Relaxed structures from a DFT study of the asymmetric 45.0° tilt grain boundary about [110], (-2 2 7)/(-5 5 3) in CsCl-type RuAl

They can include metastable forms and reference structures, such as a clean host or a free molecule. Learned potentials proposed many of the starting structures, and made any amorphous part.

A form of the boundary (246 Al and 246 Ru atoms), relaxed in r2SCAN:
492
Lattice="8.4373 0 0.0022 2.1093 16.0635 -0.0021 2.1034 -6.7879 48.8041" pbc="T T T"
Al 0 0 0
Al 4.219 0 0
Ru 4.22 11.552 0.202
Ru 8.437 11.554 0.201
Al 2.107 7.046 0.39
Al 6.33 7.046 0.391
Ru 4.219 2.539 0.584
Ru 8.437 2.539 0.586
Al 4.218 14.088 0.789
Al 8.439 14.09 0.789
Ru 2.11 9.578 0.991
Ru 6.328 9.58 0.987
Al 4.219 5.072 1.178
Al 8.437 5.077 1.17
Ru 2.11 0.557 1.378
Ru 6.327 0.559 1.376
Al 2.109 12.111 1.582
Al 6.329 12.111 1.584
Ru 4.218 7.607 1.769
Ru 8.438 7.609 1.775
Al 2.113 3.099 1.961
Al 6.325 3.098 1.963
Ru 2.111 14.644 2.171
Ru 6.327 14.646 2.171
Al 4.22 10.141 2.37
Al 8.437 10.147 2.364
Ru 2.106 5.637 2.553
Ru 6.332 5.637 2.553
Al 4.22 1.128 2.745
Al 8.437 1.123 2.748
Ru 4.219 12.676 2.959
Ru 8.438 12.677 2.96
Al 2.114 8.17 3.155
Al 6.325 8.171 3.151
Ru 4.219 3.664 3.341
Ru 8.438 3.665 3.333
Al 8.44 15.209 3.541
Al 4.217 15.204 3.552
Ru 2.109 10.704 3.755
Ru 6.329 10.702 3.756
Al 4.219 6.202 3.929
Al 8.438 6.198 3.941
Ru 2.111 1.684 4.12
Ru 6.327 1.682 4.126
Al 2.113 13.236 4.348
Al 6.326 13.233 4.347
Ru 4.22 8.738 4.542
Ru 8.437 8.74 4.524
Al 2.109 4.232 4.71
Al 6.329 4.234 4.707
Ru 4.222 -0.284 4.913
Ru 8.435 -0.284 4.915
Al 4.219 11.27 5.132
Al 8.439 11.273 5.137
Ru 2.115 6.764 5.316
Ru 6.324 6.765 5.314
Al 4.218 2.258 5.501
Al 8.44 2.256 5.489
Ru 4.22 13.792 5.731
Ru 8.437 13.801 5.712
Al 2.109 9.291 5.934
Al 6.33 9.29 5.935
Ru 4.22 4.798 6.089
Ru 8.438 4.788 6.103
Al 2.112 0.28 6.278
Al 6.326 0.267 6.301
Ru 2.118 11.829 6.534
Ru 6.321 11.828 6.533
Al 4.219 7.331 6.704
Al 8.438 7.349 6.663
Ru 2.103 2.828 6.858
Ru 6.337 2.832 6.852
Al 6.341 14.371 7.081
Al 10.536 14.375 7.083
Ru 4.219 9.875 7.309
Ru 8.439 9.87 7.297
Al 2.119 5.339 7.484
Al 6.32 5.34 7.483
Ru 8.439 0.849 7.642
Ru 4.218 0.841 7.653
Al 8.44 12.393 7.892
Al 4.218 12.367 7.959
Ru 2.113 7.856 8.105
Ru 6.325 7.856 8.105
Al 4.221 3.385 8.229
Al 8.438 3.369 8.283
Ru 2.111 -1.134 8.434
Ru 6.329 -1.14 8.496
Al 2.13 10.397 8.71
Al 6.31 10.391 8.709
Ru 8.438 5.951 8.785
Ru 4.22 5.903 8.895
Al 2.067 1.436 8.966
Al 6.37 1.449 8.953
Ru 6.351 12.966 9.263
Ru 10.527 12.979 9.267
Al 4.218 8.444 9.386
Al 8.437 8.439 9.409
Ru 2.154 3.927 9.668
Ru 6.286 3.93 9.671
Al 8.455 -0.597 9.834
Al 4.207 -0.646 9.855
Ru 8.439 10.941 10.057
Ru 4.222 10.879 10.217
Ru 4.22 1.846 10.307
Al 2.159 6.388 10.331
Al 6.282 6.387 10.335
Ru 8.434 1.91 10.534
Al 4.218 13.621 10.581
Al 8.44 4.608 10.748
Al 8.444 13.534 10.779
Ru 2.106 8.848 10.922
Ru 6.328 8.844 10.918
Ru 2.11 0.08 11.094
Ru 6.334 0.067 11.061
Al 4.221 4.415 11.098
Al 6.412 11.699 11.324
Al 10.468 11.699 11.32
Ru 8.44 6.978 11.564
Al 2.332 2.431 11.706
Al 6.104 2.42 11.707
Al 4.218 7.971 12.01
Al 8.431 9.336 12.174
Ru 6.386 14.26 12.261
Ru 10.506 14.266 12.258
Ru 2.012 4.788 12.583
Ru 6.432 4.778 12.588
Al 8.44 3.186 12.703
Ru 4.217 12.344 12.664
Ru 2.996 10.079 12.907
Ru 5.443 10.078 12.905
Ru 8.445 11.628 12.914
Ru 4.206 1.059 13.198
Al 2.157 -0.526 13.31
Al 6.305 -0.421 13.328
Ru 8.473 0.903 13.408
Al 4.223 5.881 13.533
Al 8.441 5.93 13.685
Ru 2.101 7.484 13.692
Ru 6.345 7.486 13.688
Al 6.345 12.341 14.024
Al 10.542 12.351 14.028
Al 2.113 2.437 14.336
Al 6.337 2.45 14.335
Ru 8.437 13.621 14.581
Ru 4.223 3.745 14.674
Al 4.222 8.698 14.724
Ru 4.235 13.604 14.696
Al 8.444 8.653 14.776
Ru 8.443 3.812 14.94
Al 4.256 -1.018 15.042
Al 8.413 -1.069 15.095
Ru 6.407 10.08 15.208
Ru 10.478 10.083 15.209
Al 2.158 5.202 15.325
Al 6.29 5.204 15.324
Ru 2.118 0.28 15.63
Ru 6.332 0.321 15.65
Ru 4.224 6.55 15.929
Al 4.225 11.368 15.88
Al 8.44 11.454 15.883
Ru 8.443 6.529 16.034
Al 8.452 1.615 16.191
Al 4.217 1.656 16.16
Ru 6.298 12.825 16.449
Al 2.118 7.892 16.533
Al 6.33 7.892 16.532
Ru 10.586 12.808 16.459
Ru 2.119 3.019 16.783
Ru 6.329 3.028 16.788
Al 6.334 -1.883 17.046
Al 2.112 -1.843 17.172
Ru 4.224 9.257 17.169
Ru 8.441 9.256 17.225
Al 4.222 4.364 17.279
Al 8.444 4.364 17.437
Ru 4.234 -0.502 17.582
Ru 8.433 -0.51 17.605
Al 6.33 10.634 17.789
Al 10.555 10.626 17.795
Ru 2.126 5.733 17.91
Ru 6.322 5.736 17.911
Al 2.121 0.843 18.174
Al 6.328 0.853 18.183
Ru 4.224 11.985 18.402
Ru 8.442 11.997 18.396
Al 4.224 7.079 18.516
Al 8.443 7.072 18.563
Ru 4.224 2.217 18.732
Ru 8.444 2.189 18.752
Al 6.33 13.372 18.974
Al 10.554 13.368 18.982
Ru 6.328 8.444 19.116
Ru 10.557 8.44 19.117
Al 2.11 3.563 19.318
Al 6.339 3.565 19.321
Ru 2.115 -1.327 19.604
Ru 6.332 -1.338 19.557
Al 4.224 9.8 19.715
Al 8.443 9.805 19.74
Ru 4.224 4.908 19.882
Ru 8.443 4.913 19.933
Al 4.23 0.031 20.112
Al 8.436 0.023 20.131
Ru 6.333 11.172 20.319
Ru 10.551 11.171 20.321
Al 2.119 6.264 20.47
Al 6.328 6.266 20.469
Ru 2.117 1.382 20.708
Ru 6.33 1.386 20.711
Al 4.223 12.532 20.916
Al 8.443 12.537 20.91
Ru 4.224 7.623 21.07
Ru 8.442 7.621 21.087
Al 4.223 2.742 21.273
Al 8.442 2.735 21.283
Ru 4.223 -2.16 21.496
Ru 8.442 -2.163 21.503
Al 6.335 8.984 21.655
Al 10.549 8.983 21.652
Ru 2.114 4.093 21.862
Ru 6.332 4.095 21.862
Al 2.113 -0.794 22.105
Al 6.332 -0.799 22.078
Ru 4.224 10.343 22.249
Ru 8.441 10.348 22.263
Al 4.223 5.448 22.432
Al 8.442 5.449 22.459
Ru 4.225 0.564 22.65
Ru 8.439 0.562 22.66
Al 6.33 11.713 22.843
Al 10.553 11.711 22.844
Ru 6.329 6.807 23.02
Ru 10.553 6.807 23.02
Al 2.113 1.919 23.244
Al 6.332 1.921 23.244
Ru 2.113 -2.989 23.437
Ru 6.332 -2.987 23.434
Al 4.223 8.166 23.61
Al 8.44 8.163 23.618
Ru 4.222 3.278 23.812
Ru 8.441 3.275 23.827
Al 4.221 -1.62 24.016
Al 8.442 -1.619 24.024
Ru 6.332 9.528 24.194
Ru 10.549 9.524 24.187
Al 2.113 4.634 24.401
Al 6.331 4.634 24.401
Ru 2.114 -0.257 24.616
Ru 6.331 -0.26 24.608
Al 4.22 10.886 24.778
Al 8.442 10.888 24.786
Ru 4.221 5.993 24.976
Ru 8.441 5.99 24.991
Al 4.223 1.105 25.184
Al 8.44 1.102 25.193
Ru 6.331 12.254 25.369
Ru 10.549 12.256 25.366
Al 6.331 7.346 25.558
Al 10.55 7.348 25.559
Ru 2.11 2.461 25.782
Ru 6.333 2.46 25.782
Al 2.11 -2.444 25.959
Al 6.332 -2.446 25.959
Ru 4.224 8.705 26.142
Ru 8.438 8.703 26.152
Al 4.221 3.819 26.344
Al 8.44 3.819 26.37
Ru 4.222 -1.081 26.54
Ru 8.439 -1.075 26.553
Al 6.331 10.066 26.724
Al 10.55 10.062 26.698
Ru 6.331 5.173 26.94
Ru 10.548 5.175 26.941
Al 2.114 0.285 27.15
Al 6.328 0.284 27.147
Ru 4.221 11.43 27.3
Ru 8.44 11.427 27.307
Al 4.221 6.533 27.519
Al 8.44 6.525 27.529
Ru 4.221 1.647 27.716
Ru 8.439 1.645 27.732
Al 4.22 -3.27 27.892
Al 8.44 -3.265 27.886
Ru 6.333 7.881 28.092
Ru 10.546 7.885 28.095
Al 6.334 3.002 28.333
Al 10.544 3.004 28.332
Ru 2.111 -1.903 28.482
Ru 6.33 -1.905 28.483
Al 4.227 9.245 28.671
Al 8.432 9.236 28.69
Ru 4.22 4.355 28.87
Ru 8.439 4.36 28.921
Al 4.22 -0.537 29.062
Al 8.439 -0.533 29.087
Ru 6.331 10.605 29.246
Ru 10.548 10.594 29.198
Al 6.324 5.703 29.481
Al 10.553 5.704 29.485
Ru 2.105 0.827 29.686
Ru 6.335 0.824 29.687
Al 2.108 -4.1 29.82
Al 6.333 -4.105 29.828
Ru 4.219 7.079 30.05
Ru 8.439 7.051 30.07
Al 4.22 2.195 30.239
Al 8.439 2.189 30.287
Ru 4.221 -2.729 30.407
Ru 8.439 -2.718 30.401
Al 6.335 8.415 30.619
Al 10.541 8.425 30.629
Ru 6.341 3.532 30.891
Ru 10.537 3.534 30.892
Al 2.108 -1.359 31.007
Al 6.332 -1.367 31.013
Ru 4.23 9.778 31.197
Ru 8.429 9.769 31.221
Al 4.219 4.903 31.365
Al 8.44 4.903 31.523
Ru 4.221 0.012 31.577
Ru 8.438 0.011 31.634
Al 10.551 11.111 31.631
Al 6.329 11.151 31.757
Ru 6.334 6.24 32.015
Ru 10.544 6.249 32.02
Ru 2.077 -3.54 32.343
Al 6.333 1.376 32.271
Al 10.545 1.375 32.27
Ru 6.365 -3.558 32.353
Al 8.446 7.611 32.643
Al 4.211 7.653 32.612
Ru 4.22 2.739 32.768
Al 4.222 -2.186 32.92
Al 8.438 -2.1 32.922
Ru 8.439 2.717 32.873
Ru 6.33 8.947 33.153
Ru 10.544 8.988 33.173
Al 6.373 4.063 33.478
Al 10.505 4.066 33.478
Ru 2.185 -0.816 33.593
Ru 6.255 -0.813 33.595
Al 4.249 10.336 33.708
Al 8.407 10.286 33.76
Ru 4.219 5.455 33.863
Al 4.219 0.615 34.027
Ru 8.428 -4.336 34.107
Al 8.44 0.57 34.078
Ru 8.44 5.522 34.129
Ru 4.226 -4.353 34.221
Al 6.326 6.818 34.467
Al 10.55 6.831 34.466
Al 2.121 -3.083 34.775
Al 6.318 -3.074 34.779
Ru 6.317 1.782 35.114
Ru 10.562 1.784 35.11
Al 4.222 3.337 35.118
Al 8.439 3.387 35.269
Ru 4.19 8.365 35.394
Al 6.358 9.688 35.474
Al 10.506 9.793 35.492
Ru 8.457 8.209 35.604
Ru 4.218 -2.36 35.888
Ru 7.22 -0.811 35.897
Ru 9.667 -0.812 35.896
Ru 8.446 -3.077 36.138
Al 4.222 6.082 36.099
Ru 6.231 4.489 36.214
Ru 10.65 4.48 36.219
Ru 2.156 -4.999 36.544
Ru 6.276 -4.993 36.542
Al 4.232 -0.069 36.628
Al 8.445 1.297 36.793
Al 6.559 6.848 37.096
Al 10.331 6.836 37.096
Ru 4.223 2.289 37.238
Al 2.194 -2.431 37.482
Al 6.251 -2.432 37.478
Al 8.442 4.852 37.705
Ru 6.329 9.201 37.742
Ru 10.553 9.188 37.709
Ru 6.335 0.424 37.885
Ru 10.557 0.42 37.881
Al 4.218 -4.266 38.024
Al 4.222 4.66 38.054
Al 8.445 -4.353 38.221
Ru 4.229 7.358 38.268
Al 6.381 2.881 38.467
Al 10.504 2.88 38.471
Ru 8.443 7.421 38.495
Ru 8.441 -1.611 38.585
Ru 4.224 -1.674 38.746
Al 8.455 9.913 38.948
Al 4.208 9.865 38.968
Ru 6.377 5.338 39.131
Ru 10.508 5.341 39.134
Al 4.225 0.828 39.393
Al 8.445 0.824 39.416
Ru 2.136 -3.712 39.536
Ru 6.312 -3.698 39.539
Al 6.292 7.819 39.849
Al 10.596 7.832 39.837
Ru 8.442 3.364 39.908
Ru 4.225 3.317 40.018
Al 6.352 -1.124 40.094
Al 10.533 -1.129 40.092
Ru 6.333 10.407 40.306
Ru 10.552 10.402 40.368
Al 4.225 5.899 40.52
Al 8.442 5.883 40.573
Ru 6.338 1.412 40.697
Ru 10.549 1.411 40.697
Al 8.445 -3.099 40.843
Al 4.222 -3.125 40.911
Ru 8.445 8.426 41.149
Ru 4.224 8.418 41.16
Al 6.342 3.928 41.32
Al 10.544 3.929 41.319
Ru 4.224 -0.602 41.505
Ru 8.444 -0.608 41.494
Al 2.127 -5.108 41.719
Al 6.322 -5.104 41.721
Ru 10.56 6.439 41.944
Ru 6.326 6.436 41.95
Al 4.225 1.918 42.139
Al 8.443 1.936 42.099
Ru 6.342 -2.56 42.269
Ru 10.544 -2.562 42.269
Al 6.337 9.001 42.501
Al 10.55 8.988 42.524
Ru 4.225 4.48 42.699
Ru 8.443 4.469 42.714
Al 6.332 -0.023 42.867
Al 10.554 -0.023 42.869
Ru 4.226 -4.534 43.09
Ru 8.442 -4.524 43.072
Al 4.223 7.012 43.314
Al 8.444 7.01 43.302
Ru 6.339 2.503 43.488
Ru 10.547 2.504 43.486
Al 4.224 -2.005 43.666
Al 8.444 -2.002 43.67
Ru 4.228 9.552 43.887
Ru 8.441 9.551 43.889
Al 6.334 5.034 44.095
Al 10.553 5.035 44.093
Ru 4.225 0.527 44.278
Ru 8.443 0.529 44.261
Al 6.337 -3.965 44.455
Al 10.55 -3.968 44.454
Ru 6.335 7.586 44.677
Ru 10.552 7.583 44.683
Al 4.224 3.069 44.862
Al 8.444 3.065 44.873
Ru 6.333 -1.435 45.047
Ru 10.554 -1.436 45.048
Al 4.222 -5.941 45.261
Al 8.446 -5.937 45.251
Ru 4.225 5.603 45.47
Ru 8.444 5.603 45.461
Al 10.549 1.097 45.647
Al 6.338 1.096 45.651
Ru 4.225 -3.41 45.842
Ru 8.444 -3.409 45.843
Al 4.226 8.145 46.055
Al 8.443 8.139 46.057
Ru 6.331 3.63 46.25
Ru 10.557 3.63 46.25
Al 4.226 -0.879 46.439
Al 8.442 -0.873 46.433
Ru 6.335 -5.378 46.631
Ru 10.552 -5.377 46.632
Al 6.338 6.169 46.84
Al 10.55 6.169 46.842
Ru 4.225 1.659 47.027
Ru 8.444 1.661 47.034
Al 6.334 -2.843 47.218
Al 10.554 -2.843 47.22
Ru 6.335 8.708 47.426
Ru 10.553 8.71 47.424
Al 4.225 4.19 47.632
Al 8.444 4.195 47.624
Ru 6.335 -0.312 47.816
Ru 10.553 -0.311 47.811
Al 4.224 -4.822 48.013
Al 8.445 -4.82 48.014
Ru 4.226 6.729 48.217
Ru 8.444 6.729 48.219
Al 6.333 2.221 48.411
Al 10.555 2.221 48.413
Ru 4.226 -2.286 48.602
Ru 8.443 -2.285 48.601
